Relaxed structures: Zn0.1875Cd0.8125Se/Cd0.5Mg0.5S0.0625Se0.8125Te0.125 on Zn0.125Cd0.875Se(001)

Each layer is strained to the substrate's lattice, and an alloy is one quasirandom cell.

Bulk Cd0.5Mg0.5S0.0625Se0.8125Te0.125, strained in its (001) plane (8 Cd, 8 Mg, 1 S, 13 Se and 2 Te atoms), relaxed in r2SCAN+rVV10:
32
Lattice="8.5659 0 0 0 8.5659 0 0 0 12.1372" pbc="T T T"
Mg 8.455 0 0.629
Mg 0.032 4.318 0.699
Cd 4.342 8.451 0.726
Mg 4.282 4.407 0.815
Se 6.464 4.307 2.186
Se 2.128 4.364 2.233
Te 2.062 8.498 2.314
Se 6.488 8.556 2.264
Cd 6.444 2.17 3.783
Cd 2.147 2.25 3.835
Cd 6.449 6.411 3.817
Mg 2.116 6.283 3.92
Se 4.252 6.425 5.322
Se 4.306 2.158 5.366
Se 8.563 2.192 5.399
Se 0.031 6.349 5.37
Mg 0.001 4.286 6.869
Cd 4.269 4.305 6.911
Cd 0.069 8.539 6.855
Cd 4.225 8.563 6.909
Se 6.493 4.364 8.333
Se 2.063 4.297 8.393
S 2.123 8.534 8.408
Se 6.45 8.49 8.366
Mg 2.005 2.061 9.705
Cd 6.524 2.159 9.785
Mg 2.116 6.482 9.809
Mg 6.449 6.402 9.877
Te 4.224 2.192 11.325
Se 4.276 6.346 11.256
Se 0.008 6.43 11.328
Se 0.066 2.163 11.387

A superlattice of the two layers (32 Cd, 12 Mg, 1 S, 44 Se, 3 Te and 4 Zn atoms), relaxed in r2SCAN:
96
Lattice="8.5659 0 0 0 8.5659 0 0 0 36.1556" pbc="T T T"
Zn 0.01 0.014 0.703
Cd 8.548 4.275 0.727
Cd 4.289 8.564 0.726
Cd 4.312 4.29 0.779
Se 2.02 0.007 2.138
Se 6.561 0.001 2.136
Se 2.126 4.282 2.258
Se 6.453 4.286 2.302
Cd 2.061 6.461 3.746
Cd 2.065 2.11 3.755
Cd 6.513 2.093 3.763
Cd 6.516 6.477 3.766
Se 4.287 2.132 5.184
Se 4.284 6.437 5.177
Se 0.008 2.14 5.428
Se 0.011 6.431 5.428
Zn 0.007 0.002 6.72
Cd 4.287 -0.001 6.717
Zn 0.005 4.285 6.73
Cd 4.288 4.287 6.71
Se 2.031 0.001 8.101
Se 6.545 0 8.103
Se 2.026 4.286 8.133
Se 6.548 4.286 8.134
Cd 2.07 2.125 9.664
Cd 6.498 2.125 9.669
Cd 2.068 6.446 9.668
Cd 6.5 6.444 9.674
Se 4.281 2.135 11.112
Se 4.281 6.436 11.115
Se 0.005 2.022 11.31
Se 0.005 6.549 11.318
Cd 4.263 4.285 12.645
Zn 0.003 0.007 12.731
Cd 4.28 0.003 12.683
Cd 0.015 4.282 12.693
Se 2.04 0.005 14.138
Se 6.525 0.008 14.125
Se 2.152 4.283 14.226
Se 6.409 4.28 14.172
Cd 2.118 2.118 15.741
Cd 6.443 2.141 15.704
Cd 6.45 6.431 15.685
Cd 2.113 6.453 15.736
Se 4.296 2.192 17.244
Se 4.301 6.366 17.228
Se 8.547 2.175 17.31
Se 8.541 6.406 17.305
Mg 8.444 0.007 18.656
Mg 4.284 4.282 18.743
Cd 4.346 8.555 18.709
Mg 8.561 4.291 18.779
Se 2.151 4.332 20.198
Se 6.413 4.273 20.197
Se 6.476 0.004 20.266
Te 2.072 8.521 20.288
Cd 6.434 2.157 21.809
Cd 2.134 2.251 21.842
Mg 2.15 6.278 21.85
Cd 6.424 6.403 21.787
Se 0.049 6.349 23.293
Se 4.241 6.42 23.3
Se 4.289 2.145 23.371
Se 8.559 2.189 23.403
Mg 0.006 4.312 24.817
Cd 0.066 8.51 24.827
Cd 4.266 4.303 24.893
Cd 4.212 8.545 24.899
Se 6.503 4.375 26.284
Se 6.446 8.49 26.34
Se 2.051 4.308 26.35
S 2.112 8.528 26.392
Mg 2.008 2.077 27.649
Cd 6.519 2.174 27.746
Mg 6.438 6.401 27.833
Mg 2.116 6.473 27.776
Se 4.27 6.331 29.203
Se 0.074 2.167 29.328
Te 4.214 2.233 29.278
Se 0.003 6.406 29.265
Mg 8.469 8.554 30.664
Mg 0.034 4.31 30.786
Cd 4.337 8.463 30.767
Mg 4.261 4.433 30.938
Se 6.473 4.312 32.256
Se 2.1 4.368 32.348
Se 6.496 8.546 32.274
Te 2.063 8.474 32.35
Cd 6.459 2.145 33.803
Cd 2.127 2.208 33.892
Cd 6.491 6.429 33.863
Mg 2.11 6.309 34.011
Se 4.284 6.402 35.346
Se 4.32 2.167 35.365
Se 8.546 2.048 35.451
Se 0.026 6.522 35.476
